Relaxed crystal structures

RbNaTe (P4/nmm), relaxed in r2SCAN+rVV10:
{"group": "P4/nmm", "origin": 2, "cell": {"a": 5.141, "c": 8.313}, "sites": [["Na", "2a", 0.75, 0.25, 0], ["Rb", "2c", 0.25, 0.25, 0.6552], ["Te", "2c", 0.25, 0.25, 0.2138]]}

Rb2Te (P63/mmc), relaxed in r2SCAN+rVV10:
{"group": "P6_3/mmc", "cell": {"a": 6.056, "c": 7.797}, "sites": [["Rb", "2a", 0, 0, 0], ["Rb", "2d", "1/3", "2/3", 0.75], ["Te", "2c", "1/3", "2/3", 0.25]]}

RbKTe (P4/nmm), relaxed in r2SCAN+rVV10:
{"group": "P4/nmm", "origin": 2, "cell": {"a": 5.349, "c": 9.064}, "sites": [["K", "2a", 0.75, 0.25, 0], ["Rb", "2c", 0.25, 0.25, 0.6382], ["Te", "2c", 0.25, 0.25, 0.2402]]}

RbNaTe (P63/mmc), relaxed in r2SCAN+rVV10:
{"group": "P6_3/mmc", "cell": {"a": 5.31, "c": 8.894}, "sites": [["Rb", "2a", 0, 0, 0], ["Na", "2d", "1/3", "2/3", 0.75], ["Te", "2c", "1/3", "2/3", 0.25]]}

RbLiTe (P4/nmm), relaxed in r2SCAN+rVV10:
{"group": "P4/nmm", "origin": 2, "cell": {"a": 4.923, "c": 7.876}, "sites": [["Li", "2a", 0.75, 0.25, 0], ["Rb", "2c", 0.25, 0.25, 0.6626], ["Te", "2c", 0.25, 0.25, 0.1883]]}

RbAuSe (Cmcm), relaxed in r2SCAN+rVV10:
{"group": "Cmcm", "cell": {"a": 6.717, "b": 8.349, "c": 6.688}, "sites": [["Au", "4a", 0, 0, 0], ["Se", "4c", 0, 0.2119, 0.25], ["Rb", "4c", 0, 0.6314, 0.25]]}

RbKTe (P63/mmc), relaxed in r2SCAN+rVV10:
{"group": "P6_3/mmc", "cell": {"a": 5.887, "c": 7.703}, "sites": [["Rb", "2a", 0, 0, 0], ["K", "2d", "1/3", "2/3", 0.75], ["Te", "2c", "1/3", "2/3", 0.25]]}

Rb2NaLiTe2 (P-4m2), relaxed in r2SCAN+rVV10:
{"group": "P-4m2", "cell": {"a": 5.053, "c": 8.09}, "sites": [["Na", "1a", 0, 0, 0], ["Li", "1b", 0.5, 0.5, 0], ["Rb", "2g", 0, 0.5, 0.66], ["Te", "2g", 0, 0.5, 0.2032]]}

RbNaS (P4/nmm), relaxed in r2SCAN+rVV10:
{"group": "P4/nmm", "origin": 2, "cell": {"a": 4.66, "c": 7.519}, "sites": [["Na", "2a", 0.75, 0.25, 0], ["Rb", "2c", 0.25, 0.25, 0.6488], ["S", "2c", 0.25, 0.25, 0.2059]]}

Rb2NaLiTe2 (P-4m2), relaxed in r2SCAN:
{"group": "P-4m2", "cell": {"a": 5.095, "c": 8.153}, "sites": [["Na", "1a", 0, 0, 0], ["Li", "1b", 0.5, 0.5, 0], ["Rb", "2g", 0, 0.5, 0.661], ["Te", "2g", 0, 0.5, 0.2019]]}

Rb2NaLiTe2 (P4/nmm), relaxed in r2SCAN+rVV10:
{"group": "P4/nmm", "origin": 2, "cell": {"a": 5.022, "c": 16.262}, "sites": [["Na", "2a", 0.75, 0.25, 0], ["Li", "2b", 0.75, 0.25, 0.5], ["Te", "2c", 0.25, 0.25, 0.1132], ["Rb", "2c", 0.25, 0.25, 0.3409], ["Te", "2c", 0.25, 0.25, 0.5889], ["Rb", "2c", 0.25, 0.25, 0.817]]}

Rb2NaLiTe2 (Pccm), relaxed in r2SCAN+rVV10:
{"group": "Pccm", "cell": {"a": 7.174, "b": 8.034, "c": 7.132}, "sites": [["Li", "2e", 0, 0, 0.25], ["Na", "2f", 0.5, 0, 0.25], ["Te", "4q", 0.2321, 0.2004, 0], ["Rb", "4q", 0.2505, 0.6602, 0]]}
